Relaxed crystal structures

Li2CoGa8 (P4/mmm), relaxed in r2SCAN:
{"group": "P4/mmm", "cell": {"a": 4.039, "c": 10.498}, "sites": [["Li", "2g", 0, 0, 0.3056], ["Co", "1a", 0, 0, 0], ["Ga", "2e", 0, 0.5, 0.5], ["Ga", "2h", 0.5, 0.5, 0.3101], ["Ga", "4i", 0, 0.5, 0.1257]]}

Ca2CoIn8 (P4/mmm), relaxed in r2SCAN:
{"group": "P4/mmm", "cell": {"a": 4.6, "c": 12.246}, "sites": [["Ca", "2g", 0, 0, 0.3049], ["Co", "1a", 0, 0, 0], ["In", "2e", 0, 0.5, 0.5], ["In", "2h", 0.5, 0.5, 0.3055], ["In", "4i", 0, 0.5, 0.1176]]}

Lu2CoGa8 (P4/mmm), relaxed in r2SCAN:
{"group": "P4/mmm", "cell": {"a": 4.149, "c": 10.829}, "sites": [["Lu", "2g", 0, 0, 0.3073], ["Co", "1a", 0, 0, 0], ["Ga", "2e", 0, 0.5, 0.5], ["Ga", "2h", 0.5, 0.5, 0.3037], ["Ga", "4i", 0, 0.5, 0.118]]}

Y2CoIn8 (P4/mmm), relaxed in r2SCAN:
{"group": "P4/mmm", "cell": {"a": 4.566, "c": 12.095}, "sites": [["Y", "2g", 0, 0, 0.3067], ["Co", "1a", 0, 0, 0], ["In", "2e", 0, 0.5, 0.5], ["In", "2h", 0.5, 0.5, 0.3061], ["In", "4i", 0, 0.5, 0.1184]]}

Li2CoIn8 (P4/mmm), relaxed in r2SCAN:
{"group": "P4/mmm", "cell": {"a": 4.473, "c": 11.963}, "sites": [["Li", "2g", 0, 0, 0.301], ["Co", "1a", 0, 0, 0], ["In", "2e", 0, 0.5, 0.5], ["In", "2h", 0.5, 0.5, 0.309], ["In", "4i", 0, 0.5, 0.1236]]}
